Relaxed crystal structures

SrZnO2 (Pnma), relaxed in PBE:
{"group": "Pnma", "cell": {"a": 5.904, "b": 3.366, "c": 11.43}, "sites": [["Sr", "4c", 0.1856, 0.25, 0.1322], ["Zn", "4c", 0.2983, 0.25, 0.8702], ["O", "4c", 0.0535, 0.25, 0.7404], ["O", "4c", 0.2646, 0.25, 0.4598]]}

CaZn(CO3)2 (R-3), relaxed in PBE:
{"group": "R-3", "cell": {"a": 4.865, "c": 16.3}, "sites": [["Ca", "3a", 0, 0, 0], ["Zn", "3b", 0, 0, 0.5], ["C", "6c", 0, 0, 0.2425], ["O", "18f", 0.2528, -0.0251, 0.244]]}

ZnSO4 (I-4), relaxed in PBE:
{"group": "I-4", "cell": {"a": 5.03, "c": 7.572}, "sites": [["S", "2a", 0, 0, 0], ["Zn", "2c", 0, 0.5, 0.25], ["O", "8g", 0.1405, 0.2016, 0.1109]]}

ZnS2O7 (P21), relaxed in PBE:
{"group": "P2_1", "cell": {"a": 4.959, "b": 8.401, "c": 7.076, "beta": 107.06}, "sites": [["Zn", "2a", 0.2129, 0.25, 0.2261], ["S", "2a", 0.7653, 0.4813, 0.3986], ["S", "2a", 0.388, 0.5635, 0.0066], ["O", "2a", 0.5876, 0.3458, 0.416], ["O", "2a", 0.0016, 0.4407, 0.3239], ["O", "2a", 0.8514, 0.5821, 0.5739], ["O", "2a", 0.5633, 0.6075, 0.2391], ["O", "2a", 0.1824, 0.6926, 0.9674], ["O", "2a", 0.5913, 0.5702, 0.8929], ["O", "2a", 0.2724, 0.4033, 0.0064]]}

ZnSO4 (P3121), relaxed in PBE:
{"group": "P3_121", "cell": {"a": 5.039, "c": 11.522}, "sites": [["Zn", "3a", 0.4613, 0, "1/3"], ["S", "3b", 0.461, 0, "5/6"], ["O", "6c", 0.4075, 0.3307, 0.3979], ["O", "6c", 0.4194, 0.2647, 0.8646]]}

ZnS2O7 (C2), relaxed in PBE:
{"group": "C2", "cell": {"a": 6.749, "b": 8.209, "c": 4.652, "beta": 101.42}, "sites": [["Zn", "2a", 0, 0.338, 0], ["S", "4c", 0.1974, -0.0126, 0.4107], ["O", "2b", 0, 0.8947, 0.5], ["O", "4c", 0.3427, 0.0045, 0.6886], ["O", "4c", 0.1302, 0.1442, 0.2815], ["O", "4c", 0.2519, 0.8675, 0.2068]]}

ZnSeO3 (Pnma), relaxed in PBE:
{"group": "Pnma", "cell": {"a": 5.991, "b": 7.815, "c": 5.146}, "sites": [["Zn", "4b", 0, 0, 0.5], ["Se", "4c", 0.0316, 0.25, 0.986], ["O", "4c", 0.0792, 0.25, 0.3196], ["O", "8d", 0.1914, 0.0785, 0.869]]}

ZnS2O7 (P-1), relaxed in PBE:
{"group": "P-1", "cell": {"a": 4.991, "b": 8.472, "c": 6.988, "alpha": 87.82, "beta": 104.64, "gamma": 86.3}, "sites": [["Zn", "1a", 0, 0, 0], ["Zn", "1h", 0.5, 0.5, 0.5], ["S", "2i", 0.4801, 0.2331, 0.1397], ["S", "2i", 0.1215, 0.3105, 0.7461], ["O", "2i", 0.3011, 0.1167, 0.1923], ["O", "2i", 0.6872, 0.17, 0.043], ["O", "2i", 0.59, 0.336, 0.2987], ["O", "2i", 0.2709, 0.361, 0.9734], ["O", "2i", 0.8931, 0.4332, 0.6922], ["O", "2i", 0.3299, 0.3205, 0.6324], ["O", "2i", 0.0438, 0.1477, 0.7632]]}

ZnSO4 (C2221), relaxed in PBE:
{"group": "C222_1", "cell": {"a": 7.232, "b": 7.181, "c": 7.124}, "sites": [["Zn", "4b", 0, 0.1947, 0.25], ["S", "4a", 0.3118, 0, 0], ["O", "8c", 0.197, 0.0205, 0.1729], ["O", "8c", 0.4307, 0.1688, 0.9767]]}

BaZn(CO3)2 (R-3c), relaxed in PBE:
{"group": "R-3c", "cell": {"a": 5.041, "c": 35.228}, "sites": [["Ba", "6a", 0, 0, 0.25], ["Zn", "6b", 0, 0, 0], ["C", "12c", 0, 0, 0.1318], ["O", "36f", 0.2147, 0.2848, 0.1306]]}

ZnS2O7 (C2), relaxed in PBE:
{"group": "I2", "cell": {"a": 6.556, "b": 5.129, "c": 8.895, "beta": 111.53}, "sites": [["Zn", "2b", 0, 0.838, 0.5], ["S", "4c", 0.1284, -0.1588, 0.8903], ["O", "2a", 0, 0.9705, 0], ["O", "4c", 0.2646, 0.0629, 0.8827], ["O", "4c", 0.9579, 0.7845, 0.7335], ["O", "4c", 0.2493, 0.6146, 0.979]]}
